Relaxed structures: Pm-3m CoAl(110) on I-42d AgAlTe2(103)

13 cells of CoAl(110) on 2 of AgAlTe2(103), with [2-23] along [3-1-1]; the film is strained by +2.2% and −4.3% in the plane and +0.2% along its normal. The learned potential PET-MAD placed the film on the substrate, for up to three pairs of terminations. DFT then relaxed up to 6 Å on each side of the interface, with the rest of the substrate held and the rest of the film rigid, and the same atoms of each slab alone.

The interface (24 Ag, 102 Al, 78 Co and 48 Te atoms), relaxed in r2SCAN+rVV10:
252
Lattice="3.1689 11.2497 0 -12.6755 0 0 0 0 44.8" pbc="T T F"
Te -5.31 9.081 6.899
Te 1.028 9.081 6.899
Te -11.176 4.655 7.441
Te -4.838 4.655 7.441
Ag -3.455 10.661 7.878
Ag 2.883 10.661 7.878
Ag -10.143 7.132 8.186
Ag -3.805 7.132 8.186
Al -9.99 3.055 8.911
Al -3.652 3.055 8.911
Te -10.844 0.604 8.962
Te -4.506 0.604 8.962
Al -6.265 9.588 9.212
Al 0.073 9.588 9.212
Te -7.889 7.552 9.764
Te -1.551 7.552 9.764
Ag -5.988 5.369 9.864
Ag 0.35 5.369 9.864
Te -8.001 3.336 10.543
Te -1.663 3.336 10.543
Ag -6.424 1.049 10.975
Ag -0.086 1.049 10.975
Te -4.762 10.008 11.344
Te 1.576 10.008 11.344
Al -9.456 8.01 11.807
Al -3.119 8.01 11.807
Te -10.962 5.897 12.243
Te -4.625 5.897 12.243
Al -9.507 3.754 12.666
Al -3.169 3.754 12.666
Te -11.091 1.72 13.159
Te -4.753 1.72 13.159
Ag -6.338 10.718 13.513
Ag 0 10.718 13.513
Te -8.051 8.575 13.937
Te -1.713 8.575 13.937
Ag -6.338 6.432 14.361
Ag 0 6.432 14.361
Te -7.922 4.181 14.715
Te -1.584 4.181 14.715
Al -6.338 2.146 15.208
Al 0 2.146 15.208
Te -7.794 0.003 15.631
Te -1.456 0.003 15.631
Al -9.507 9.11 16.055
Al -3.169 9.11 16.055
Te -4.753 7.076 16.547
Te 1.584 7.076 16.547
Ag -9.507 4.824 16.902
Ag -3.169 4.824 16.902
Te -11.22 2.681 17.326
Te -4.882 2.681 17.326
Ag -9.507 0.538 17.749
Ag -3.169 0.538 17.749
Te -7.922 9.536 18.104
Te -1.584 9.536 18.104
Al -6.338 7.502 18.596
Al 0 7.502 18.596
Te -7.794 5.359 19.02
Te -1.456 5.359 19.02
Al -6.338 3.216 19.444
Al 0 3.216 19.444
Te -7.922 1.182 19.936
Te -1.584 1.182 19.936
Ag -9.507 10.18 20.291
Ag -3.169 10.18 20.291
Te -4.882 8.037 20.714
Te 1.456 8.037 20.714
Ag -9.507 5.894 21.138
Ag -3.169 5.894 21.138
Te -4.819 3.668 21.505
Te -11.147 3.703 21.559
Al -9.591 1.614 21.881
Al -3.165 1.679 21.96
Te -1.221 10.579 22.218
Te -7.857 10.78 22.344
Al -6.444 8.627 22.676
Al 0.024 8.373 23.023
Ag -6.756 4.611 23.342
Te -1.815 6.485 23.541
Te -8.198 6.927 23.533
Te -7.927 2.089 23.815
Ag -3.331 11.005 23.837
Te -1.72 2.283 24.032
Ag 0.15 4.39 24.016
Te -4.992 9.078 24.851
Te 1.394 8.427 25.288
Te -4.985 4.87 25.505
Ag -1.938 0.006 25.682
Te -8.539 11.199 25.743
Te -4.63 0.795 25.832
Te -10.24 4.267 25.762
Al -2.12 4.335 25.847
Al -3.33 7.147 25.797
Al -7.696 8.134 25.943
Al -9.035 1.296 26.038
Al -2.498 1.615 27.842
Al -7.144 2.404 27.833
Al 0.795 3.216 27.794
Al -8.339 5.067 27.774
Al -0.322 5.833 27.784
Co 0.73 7.999 27.834
Al -1.54 8.465 27.772
Al -2.877 11.003 27.849
Co -0.215 0.965 27.886
Co -9.497 2.875 27.892
Co -6.061 4.544 27.896
Co -2.651 6.318 27.902
Al -5.036 6.704 27.894
Al -9.631 7.527 27.861
Co -3.85 8.791 27.897
Al -6.133 9.377 27.878
Co -8.483 9.716 27.878
Al 1.843 10.097 27.909
Co -0.478 10.703 27.895
Co -8.284 0.317 28.025
Al -10.562 0.675 28.034
Co -4.838 1.933 28.009
Co -1.474 3.744 27.968
Al -3.769 4.1 27.96
Co -10.686 5.366 27.982
Co -7.317 7.226 27.998
Al 0.145 9.311 29.842
Co -1.924 0.226 29.905
Al -4.237 0.66 29.902
Co -6.549 1.105 29.937
Al -8.863 1.569 29.924
Co -11.199 1.972 29.926
Al -0.828 2.38 29.87
Al -5.465 3.272 29.9
Co -7.771 3.717 29.888
Al -10.094 4.13 29.895
Co 0.26 4.546 29.911
Al -2.041 5.015 29.898
Co -4.356 5.439 29.925
Al -6.679 5.856 29.883
Co -8.995 6.292 29.933
Al 1.355 6.712 29.862
Co -0.938 7.168 29.887
Al -3.255 7.596 29.877
Co -5.58 8.025 29.93
Al -7.897 8.471 29.91
Co 2.464 8.865 29.903
Co -2.155 9.755 29.887
Al -4.471 10.175 29.891
Al -9.116 11.026 29.897
Co -3.141 2.828 29.95
Co -6.788 10.619 29.96
Co -8.259 0.236 31.912
Al -10.579 0.668 31.91
Co -0.218 1.096 31.898
Al -2.531 1.527 31.905
Co -4.846 1.967 31.912
Al -7.162 2.404 31.9
Co -9.482 2.837 31.903
Al 0.872 3.268 31.901
Co -1.439 3.692 31.903
Al -3.751 4.132 31.907
Co -6.068 4.566 31.901
Al -8.384 4.996 31.898
Co -10.702 5.425 31.906
Al -0.338 5.86 31.888
Co -2.651 6.297 31.9
Al -4.967 6.729 31.902
Co -7.284 7.156 31.907
Al -9.604 7.582 31.901
Co 0.761 8.022 31.887
Al -1.551 8.453 31.887
Co -3.864 8.889 31.896
Al -6.183 9.318 31.912
Co -8.508 9.748 31.907
Al 1.853 10.179 31.894
Co -0.456 10.611 31.893
Al -2.773 11.05 31.898
Co -1.922 0.234 33.896
Al -4.238 0.667 33.906
Co -6.553 1.1 33.896
Al -8.869 1.532 33.906
Co -11.185 1.965 33.896
Al -0.825 2.398 33.906
Co -3.141 2.83 33.896
Al -5.457 3.263 33.906
Co -7.772 3.696 33.896
Al -10.088 4.128 33.906
Co 0.272 4.561 33.896
Al -2.044 4.994 33.906
Co -4.36 5.426 33.896
Al -6.676 5.859 33.906
Co -8.991 6.292 33.896
Al 1.369 6.724 33.906
Co -0.947 7.157 33.896
Al -3.263 7.59 33.906
Co -5.578 8.023 33.896
Al -7.894 8.455 33.906
Co 2.466 8.888 33.896
Al 0.15 9.32 33.906
Co -2.166 9.753 33.896
Al -4.482 10.186 33.906
Co -6.797 10.619 33.896
Al -9.113 11.051 33.906
Co -8.26 0.234 35.854
Al -10.576 0.667 35.899
Co -0.216 1.099 35.854
Al -2.532 1.532 35.899
Co -4.847 1.964 35.854
Al -7.163 2.397 35.899
Co -9.479 2.83 35.854
Al 0.881 3.263 35.899
Co -1.434 3.695 35.854
Al -3.751 4.128 35.899
Co -6.066 4.561 35.854
Al -8.382 4.993 35.899
Co -10.697 5.426 35.854
Al -0.338 5.859 35.899
Co -2.653 6.291 35.854
Al -4.969 6.724 35.899
Co -7.285 7.156 35.854
Al -9.601 7.59 35.899
Co 0.759 8.022 35.854
Al -1.557 8.455 35.899
Co -3.872 8.887 35.854
Al -6.188 9.32 35.899
Co -8.503 9.753 35.854
Al 1.856 10.186 35.899
Co -0.459 10.618 35.854
Al -2.775 11.051 35.899
Co -1.92 0.234 37.793
Co -6.551 1.099 37.793
Co -11.182 1.965 37.793
Co -3.138 2.83 37.793
Co -7.77 3.696 37.793
Co 0.274 4.561 37.793
Co -4.357 5.426 37.793
Co -8.989 6.292 37.793
Co -0.945 7.157 37.793
Co -5.576 8.022 37.793
Co 2.468 8.888 37.793
Co -2.163 9.753 37.793
Co -6.795 10.618 37.793
Al -4.236 0.667 37.963
Al -8.868 1.532 37.963
Al -0.823 2.398 37.963
Al -5.455 3.263 37.963
Al -10.086 4.128 37.963
Al -2.042 4.994 37.963
Al -6.674 5.859 37.963
Al 1.37 6.724 37.963
Al -3.261 7.59 37.963
Al -7.892 8.455 37.963
Al 0.152 9.32 37.963
Al -4.48 10.186 37.963
Al -9.111 11.051 37.963

The strained slab of Pm-3m CoAl(110) alone (78 Al and 78 Co atoms), relaxed in r2SCAN+rVV10:
156
Lattice="3.1689 11.2497 0 -12.6755 0 0 0 0 24" pbc="T T F"
Al -10.586 0.655 6.875
Al -2.542 1.52 6.875
Al -7.174 2.386 6.875
Al 0.87 3.251 6.875
Al -3.761 4.117 6.875
Al -8.393 4.982 6.875
Al -0.348 5.847 6.875
Al -4.98 6.713 6.875
Al -9.611 7.578 6.875
Al -1.567 8.443 6.875
Al -6.199 9.309 6.875
Al 1.845 10.174 6.875
Al -2.786 11.04 6.875
Co -8.271 0.223 7.082
Co -0.227 1.088 7.082
Co -4.858 1.953 7.082
Co -9.489 2.819 7.082
Co -1.445 3.684 7.082
Co -6.077 4.549 7.082
Co -10.708 5.415 7.082
Co -2.664 6.28 7.082
Co -7.296 7.145 7.082
Co 0.748 8.011 7.082
Co -3.883 8.876 7.082
Co -8.514 9.742 7.082
Co -0.47 10.607 7.082
Co -1.933 0.223 9.015
Al -4.249 0.655 8.984
Co -6.564 1.088 9.015
Al -8.88 1.521 8.984
Co -11.196 1.953 9.015
Al -0.836 2.386 8.984
Co -3.152 2.819 9.015
Al -5.468 3.251 8.984
Co -7.783 3.684 9.015
Al -10.099 4.117 8.984
Co 0.261 4.549 9.015
Al -2.055 4.982 8.984
Co -4.371 5.415 9.015
Al -6.686 5.847 8.984
Co -9.002 6.28 9.015
Al 1.358 6.713 8.984
Co -0.958 7.145 9.015
Al -3.274 7.578 8.984
Co -5.589 8.011 9.015
Al -7.905 8.443 8.984
Co 2.455 8.876 9.015
Al 0.139 9.309 8.984
Co -2.177 9.742 9.015
Al -4.492 10.174 8.984
Co -6.808 10.607 9.015
Al -9.124 11.04 8.984
Co -8.271 0.223 10.999
Al -10.586 0.655 10.986
Co -0.227 1.088 10.999
Al -2.542 1.521 10.986
Co -4.858 1.953 10.999
Al -7.174 2.386 10.986
Co -9.489 2.819 10.999
Al 0.87 3.251 10.986
Co -1.445 3.684 10.999
Al -3.761 4.117 10.986
Co -6.077 4.549 10.999
Al -8.393 4.982 10.986
Co -10.708 5.415 10.999
Al -0.348 5.847 10.986
Co -2.664 6.28 10.999
Al -4.98 6.713 10.986
Co -7.296 7.145 10.999
Al -9.611 7.578 10.986
Co 0.748 8.011 10.999
Al -1.567 8.444 10.986
Co -3.883 8.876 10.999
Al -6.199 9.309 10.986
Co -8.514 9.742 10.999
Al 1.845 10.174 10.986
Co -0.47 10.607 10.999
Al -2.786 11.04 10.986
Co -1.933 0.223 12.987
Al -4.249 0.655 12.997
Co -6.564 1.088 12.987
Al -8.88 1.521 12.997
Co -11.196 1.953 12.987
Al -0.836 2.386 12.997
Co -3.152 2.819 12.987
Al -5.468 3.251 12.997
Co -7.783 3.684 12.987
Al -10.099 4.117 12.997
Co 0.261 4.549 12.987
Al -2.055 4.982 12.997
Co -4.37 5.415 12.987
Al -6.686 5.847 12.997
Co -9.002 6.28 12.987
Al 1.358 6.713 12.997
Co -0.958 7.146 12.987
Al -3.274 7.578 12.997
Co -5.589 8.011 12.987
Al -7.905 8.444 12.997
Co 2.455 8.876 12.987
Al 0.139 9.309 12.997
Co -2.177 9.742 12.987
Al -4.492 10.174 12.997
Co -6.808 10.607 12.987
Al -9.124 11.04 12.997
Co -8.271 0.222 14.946
Co -0.226 1.087 14.946
Co -4.858 1.953 14.946
Co -9.489 2.818 14.946
Co -1.445 3.683 14.946
Co -6.077 4.549 14.946
Co -10.708 5.414 14.946
Co -2.664 6.279 14.946
Co -7.295 7.145 14.946
Co 0.749 8.01 14.946
Co -3.883 8.876 14.946
Co -8.514 9.741 14.946
Co -0.47 10.606 14.946
Al -10.587 0.655 14.991
Al -2.542 1.52 14.991
Al -7.174 2.386 14.991
Al 0.87 3.251 14.991
Al -3.761 4.117 14.991
Al -8.393 4.982 14.991
Al -0.349 5.847 14.991
Al -4.98 6.713 14.991
Al -9.612 7.578 14.991
Al -1.567 8.443 14.991
Al -6.199 9.309 14.991
Al 1.845 10.174 14.991
Al -2.786 11.039 14.991
Co -1.93 0.222 16.885
Co -6.562 1.088 16.885
Co -11.193 1.953 16.885
Co -3.149 2.818 16.885
Co -7.781 3.684 16.885
Co 0.263 4.549 16.885
Co -4.368 5.414 16.885
Co -8.999 6.28 16.885
Co -0.955 7.145 16.885
Co -5.587 8.011 16.885
Co 2.457 8.876 16.885
Co -2.174 9.741 16.885
Co -6.806 10.607 16.885
Al -4.247 0.655 17.055
Al -8.878 1.521 17.055
Al -0.834 2.386 17.055
Al -5.466 3.251 17.055
Al -10.097 4.117 17.055
Al -2.053 4.982 17.055
Al -6.684 5.847 17.055
Al 1.36 6.713 17.055
Al -3.272 7.578 17.055
Al -7.903 8.444 17.055
Al 0.141 9.309 17.055
Al -4.491 10.174 17.055
Al -9.122 11.04 17.055

The interface (24 Ag, 102 Al, 78 Co and 48 Te atoms), relaxed in r2SCAN+rVV10:
252
Lattice="3.1689 11.2497 0 -12.6755 0 0 0 0 44.8" pbc="T T F"
Te -8.032 10.504 6.674
Te -1.694 10.504 6.674
Te -7.797 6.382 7.703
Te -1.459 6.382 7.703
Al -6.921 8.826 8.064
Al -0.583 8.826 8.064
Te -7.941 2.262 8.834
Te -1.604 2.262 8.834
Ag -12.418 0.035 8.988
Ag -6.08 0.035 8.988
Al -6.733 4.503 9.088
Al -0.395 4.503 9.088
Te -4.88 9.203 9.639
Te 1.458 9.203 9.639
Ag -9.403 7.072 9.91
Ag -3.066 7.072 9.91
Te -10.951 4.788 10.491
Te -4.613 4.788 10.491
Al -9.485 2.597 10.911
Al -3.147 2.597 10.911
Te -10.995 0.517 11.341
Te -4.657 0.517 11.341
Al -6.312 9.657 11.776
Al 0.025 9.657 11.776
Te -7.926 7.63 12.241
Te -1.588 7.63 12.241
Ag -6.338 5.362 12.618
Ag 0 5.362 12.618
Te -8.051 3.219 13.041
Te -1.713 3.219 13.041
Ag -6.338 1.076 13.465
Ag 0 1.076 13.465
Te -4.753 10.074 13.82
Te 1.584 10.074 13.82
Al -9.507 8.04 14.312
Al -3.169 8.04 14.312
Te -10.962 5.897 14.736
Te -4.625 5.897 14.736
Al -9.507 3.754 15.159
Al -3.169 3.754 15.159
Te -11.091 1.72 15.652
Te -4.753 1.72 15.652
Ag -6.338 10.718 16.006
Ag 0 10.718 16.006
Te -8.051 8.575 16.43
Te -1.713 8.575 16.43
Ag -6.338 6.432 16.854
Ag 0 6.432 16.854
Te -7.922 4.181 17.209
Te -1.584 4.181 17.209
Al -6.338 2.146 17.701
Al 0 2.146 17.701
Te -7.794 0.003 18.124
Te -1.456 0.003 18.124
Al -9.507 9.11 18.548
Al -3.169 9.11 18.548
Te -4.753 7.076 19.04
Te 1.584 7.076 19.04
Ag -9.507 4.824 19.395
Ag -3.169 4.824 19.395
Te -11.22 2.681 19.819
Te -4.882 2.681 19.819
Ag -9.507 0.538 20.242
Ag -3.169 0.538 20.242
Te -7.922 9.536 20.597
Te -1.584 9.536 20.597
Al -6.338 7.502 21.09
Al 0 7.502 21.09
Te -7.794 5.359 21.513
Te -1.456 5.359 21.513
Al -6.446 3.181 21.831
Al -0.096 3.156 21.849
Te -7.854 1.045 22.389
Te -1.424 0.965 22.352
Ag -3.371 9.832 22.716
Te 1.551 8.198 23.121
Ag -9.112 10.197 23.208
Ag -9.68 5.912 23.395
Te -4.53 3.644 23.471
Te -5.031 7.809 23.461
Te -11.053 3.602 23.74
Al -3.547 1.277 23.877
Ag -2.794 6.144 23.903
Al -9.358 1.741 24.418
Te -1.323 10.212 24.613
Te -7.333 10.873 25.411
Te -8.511 6.891 25.7
Al 0.899 8.723 25.77
Ag 2.375 10.885 25.759
Te -7.607 3.018 25.947
Al -6.215 8.237 25.927
Ag -6.308 0.384 25.979
Te -2.407 2.226 26.026
Ag -4.331 4.849 25.986
Te -0.802 6.515 25.952
Ag 0.352 3.641 26.073
Al -10.5 4.643 28.005
Al -7.035 6.376 28.026
Al -3.654 8.12 27.983
Al -8.289 8.944 28.038
Co 2.01 9.433 28.007
Al -4.889 10.707 28.025
Al 0.003 0.396 28.14
Al -4.662 1.211 28.072
Co -6.988 1.689 28.12
Al -9.332 2.042 28.064
Co -3.492 3.301 28.136
Al -5.796 3.843 28.103
Al -2.501 5.539 28.086
Co -9.373 6.77 28.114
Al 1.018 7.277 28.133
Al -0.273 9.896 28.101
Co -7.214 11.124 28.051
Co -2.332 0.838 28.153
Al -1.134 3.012 28.229
Co -8.159 4.164 28.174
Co -0.158 5.214 28.153
Co -4.761 5.992 28.229
Co -1.334 7.692 28.17
Co -5.942 8.551 28.181
Co -2.57 10.295 28.171
Co -11.566 2.521 28.296
Al -6.343 0.347 30.094
Co -8.658 0.765 30.106
Al -10.959 1.191 30.118
Al -2.919 2.081 30.125
Co -5.238 2.51 30.124
Al -7.56 2.934 30.116
Al 0.505 3.845 30.144
Al -4.139 4.673 30.111
Co -6.464 5.102 30.143
Al -8.769 5.528 30.085
Co 1.601 5.983 30.126
Al -0.734 6.426 30.125
Co -3.049 6.847 30.148
Al -5.357 7.274 30.125
Co -7.673 7.694 30.122
Al -9.985 8.141 30.058
Co 0.373 8.586 30.133
Al -1.954 9.003 30.105
Co -4.261 9.435 30.131
Al -6.583 9.864 30.074
Co -8.903 10.284 30.098
Al 1.463 10.732 30.075
Co -0.85 11.175 30.136
Co -0.604 1.644 30.18
Co -9.865 3.375 30.156
Co -1.827 4.262 30.158
Al 0.004 0.338 32.118
Co -2.312 0.779 32.123
Al -4.628 1.216 32.117
Co -6.943 1.642 32.112
Al -9.258 2.075 32.114
Co -11.574 2.509 32.129
Al -1.216 2.95 32.129
Co -3.533 3.381 32.12
Al -5.849 3.81 32.116
Co -8.161 4.243 32.125
Al -10.471 4.678 32.12
Co -0.116 5.119 32.126
Al -2.437 5.553 32.122
Co -4.754 5.974 32.124
Al -7.071 6.406 32.114
Co -9.383 6.84 32.107
Al 0.984 7.278 32.113
Co -1.333 7.714 32.126
Al -3.653 8.143 32.116
Co -5.972 8.572 32.118
Al -8.286 8.995 32.103
Co 2.079 9.435 32.101
Al -0.238 9.873 32.116
Co -2.553 10.306 32.114
Al -4.872 10.729 32.105
Co -7.188 11.155 32.107
Al -6.334 0.35 34.121
Co -8.649 0.782 34.111
Al -10.965 1.215 34.121
Co -0.605 1.648 34.111
Al -2.921 2.08 34.121
Co -5.237 2.513 34.111
Al -7.553 2.946 34.121
Co -9.868 3.379 34.111
Al 0.492 3.811 34.121
Co -1.824 4.244 34.111
Al -4.14 4.677 34.121
Co -6.455 5.109 34.111
Al -8.771 5.542 34.121
Co 1.589 5.975 34.111
Al -0.727 6.407 34.121
Co -3.043 6.84 34.111
Al -5.359 7.273 34.121
Co -7.674 7.705 34.111
Al -9.99 8.138 34.121
Co 0.37 8.571 34.111
Al -1.946 9.003 34.121
Co -4.262 9.436 34.111
Al -6.577 9.869 34.121
Co -8.893 10.302 34.111
Al 1.467 10.734 34.121
Co -0.849 11.167 34.111
Al 0.004 0.35 36.115
Co -2.311 0.782 36.07
Al -4.628 1.215 36.115
Co -6.943 1.647 36.07
Al -9.259 2.08 36.115
Co -11.574 2.513 36.07
Al -1.215 2.946 36.115
Co -3.53 3.378 36.07
Al -5.846 3.811 36.115
Co -8.162 4.243 36.07
Al -10.478 4.676 36.115
Co -0.118 5.109 36.07
Al -2.434 5.542 36.115
Co -4.749 5.974 36.07
Al -7.065 6.407 36.115
Co -9.38 6.839 36.07
Al 0.979 7.272 36.115
Co -1.336 7.705 36.07
Al -3.652 8.138 36.115
Co -5.968 8.57 36.07
Al -8.284 9.003 36.115
Co 2.076 9.435 36.07
Al -0.24 9.869 36.115
Co -2.555 10.301 36.07
Al -4.871 10.734 36.115
Co -7.187 11.166 36.07
Co -8.647 0.782 38.009
Co -0.603 1.648 38.009
Co -5.234 2.513 38.009
Co -9.866 3.378 38.009
Co -1.822 4.244 38.009
Co -6.453 5.109 38.009
Co 1.591 5.974 38.009
Co -3.04 6.84 38.009
Co -7.672 7.705 38.009
Co 0.372 8.57 38.009
Co -4.259 9.436 38.009
Co -8.891 10.301 38.009
Co -0.847 11.167 38.009
Al -6.332 0.35 38.178
Al -10.963 1.215 38.178
Al -2.919 2.08 38.178
Al -7.551 2.946 38.178
Al 0.493 3.811 38.178
Al -4.138 4.677 38.178
Al -8.77 5.542 38.178
Al -0.725 6.407 38.178
Al -5.357 7.273 38.178
Al -9.988 8.138 38.178
Al -1.944 9.003 38.178
Al -6.576 9.869 38.178
Al 1.468 10.734 38.178
